Relaxed structures from a DFT study of rutile TiO2 with 1 Si for Ti in 8 formula units; (101) film clamped to the lattice of MoO2

They can include metastable forms, forms that only their symmetry keeps from distorting, and reference structures, such as a clean host or a free molecule. Many lattices were held, and may come from another functional. Learned potentials proposed many of the starting structures, and made any amorphous part.

A crystal, started in the rutile structure (16 O, 1 Si and 7 Ti atoms), relaxed in PBEsol while clamped as a (101) film:
24
Lattice="4.6669 4.843 0.1025 4.6388 -4.848 0.0943 -4.2722 0.031 -5.8337" pbc="T T T"
Ti 0.472 -4.674 -5.717
O 1.785 -3.303 -5.699
O -1.008 3.342 -5.725
O -0.639 0.888 -4.365
O 1.207 -0.919 -4.311
Ti 2.556 2.254 -4.263
Ti 2.669 -2.229 -4.238
O 4.026 0.937 -4.232
O 1.232 3.994 -4.221
Ti 0.024 -0.023 -2.872
O 1.599 1.516 -2.871
O 3.445 3.312 -2.807
O 1.583 -3.241 -2.696
Ti 5.095 0.142 -2.725
O 3.292 -1.595 -2.629
O 3.857 -4.023 -1.38
Si 2.201 -2.195 -1.392
O 1.047 -0.928 -1.408
O 3.818 0.925 -1.369
Ti 2.548 2.336 -1.383
O 5.668 -0.893 -1.292
O 3.194 -1.541 -0.068
O 6.148 1.663 -0.036
Ti 4.489 -0.225 0.068

A crystal, started in the rutile structure (16 O, 1 Si and 7 Ti atoms), relaxed in r2SCAN+rVV10 while clamped as a (101) film:
24
Lattice="4.6538 4.8388 0.0995 4.6359 -4.8572 0.0926 -4.2424 0.0416 -5.8424" pbc="T T T"
Ti 0.479 -4.674 -5.728
O 1.803 -3.302 -5.713
O -0.978 3.346 -5.729
O -0.628 0.892 -4.373
O 1.228 -0.917 -4.321
Ti 2.555 2.272 -4.278
Ti 2.696 -2.247 -4.239
O 4.032 0.934 -4.243
O 1.248 3.999 -4.225
Ti 0.047 -0.021 -2.88
O 1.601 1.517 -2.885
O 3.455 3.305 -2.812
O 1.592 -3.234 -2.694
Ti 5.091 0.139 -2.732
O 3.3 -1.598 -2.627
O 3.861 -4.043 -1.39
Si 2.195 -2.184 -1.396
O 1.058 -0.927 -1.41
O 3.812 0.918 -1.373
Ti 2.543 2.334 -1.386
O 5.671 -0.899 -1.298
O 3.195 -1.552 -0.076
O 6.131 1.661 -0.048
Ti 4.493 -0.233 0.064

A crystal, started in the rutile structure (16 O, 1 Si and 7 Ti atoms), relaxed in LDA while clamped as a (101) film:
24
Lattice="4.6047 4.806 0.0939 4.5963 -4.8223 0.0898 -4.1755 0.0305 -5.7872" pbc="T T T"
Ti 0.499 -4.664 -5.676
O 1.816 -3.287 -5.662
O -0.942 3.325 -5.683
O 1.244 -0.912 -4.272
O -0.6 0.89 -4.342
Ti 2.697 -2.242 -4.208
O 4.007 0.917 -4.212
Ti 2.545 2.256 -4.236
O 1.25 3.952 -4.191
Ti 0.063 -0.027 -2.851
O 1.589 1.501 -2.856
O 3.429 3.283 -2.792
O 1.594 -3.223 -2.687
Ti 5.038 0.126 -2.713
O 3.301 -1.584 -2.608
O 3.821 -3.998 -1.383
Si 2.204 -2.194 -1.384
O 1.055 -0.923 -1.397
O 3.783 0.912 -1.372
Ti 2.507 2.322 -1.375
O 5.63 -0.902 -1.285
O 3.171 -1.54 -0.059
O 6.062 1.634 -0.049
Ti 4.461 -0.212 0.065
